SrBiAgSe3 (Cmcm)

SrBiAgSe3 was derived from SrYCuSe3 (Cmcm; itself a constructed crystal) by replacing Cu by Ag, then replacing Y by Bi.

Method
The geometry is from r2SCAN (500 eV cutoff) under symmetry constraints. Values from the hybrid HSE06, PBEsol and the hybrid HSE12+SOC follow a separate relaxation.

Computing times, on virtual CPUs of a shared Intel Xeon server
Method | k-points | One run
r2SCAN | 7×7×3 | 3.1 min on 2 CPUs
PBEsol | 7×7×3 | 3.7 min on 1 CPU
r2SCAN+D3(BJ) | 7×7×3 | 1.7 min on 6 CPUs
HSE06 | 4×4×2 | 2.6 min on 6 CPUs
HSE12+SOC | 4×4×2 | 5.8 min on 16 CPUs
One run is the wall time to compute the 12-atom cell from scratch, at fixed geometry with those k-points, plus any analysis of its bands, orbitals and charges, which differs between methods. Semilocal runs correct the energies, forces and stresses of HSE06 and HSE12+SOC for a coarse k-mesh, and a single run's time leaves them out.

HSE12 is a refit of the screened hybrid HSE06, with more exact exchange. The HSE06 k-mesh is coarse, which can put its gap about 0.05 eV off.

Structure
data_SrBiAgSe3
_symmetry_space_group_name_H-M 'Cmcm'
_symmetry_Int_Tables_number 63
_cell_length_a 4.259
_cell_length_b 13.798
_cell_length_c 10.85
_cell_angle_alpha 90
_cell_angle_beta 90
_cell_angle_gamma 90
loop_
_atom_site_label
_atom_site_fract_x
_atom_site_fract_y
_atom_site_fract_z
Ag1 0 0.4697 0.25
Se1 0 0.0895 0.25
Se2 0 0.3539 0.0547
Sr1 0 0.2459 0.75
Bi1 0 0 0

Sr has 6 Se at 3.11 to 3.30 Å.

Stability
At 0 K, r2SCAN finds no imaginary vibration at the zone centre, though the machine-learned potential MACE-MPA-0 finds it unstable against strain.

Properties
Property | Method and value
Band gap (eV) | r2SCAN gives 1.55, HSE06 gives 1.80, PBEsol gives 1.17, HSE12+SOC gives 1.13
Formation energy (eV/atom) | r2SCAN gives −0.971, HSE06 gives −0.928, PBEsol gives −0.848
Volume per atom (Å³) | r2SCAN gives 26.57, HSE06 gives 26.49, PBEsol gives 25.40, HSE12+SOC gives 26.47
Bulk modulus (GPa) | PBEsol gives 49
Harmonic-mean electron mass (m_e) | r2SCAN gives 0.300, HSE06 gives 0.282
Harmonic-mean hole mass (m_e) | HSE06 gives 0.37
Shear modulus (GPa) | PBEsol gives 17

In r2SCAN the gap is nearly direct; the valence edge is mainly Se p.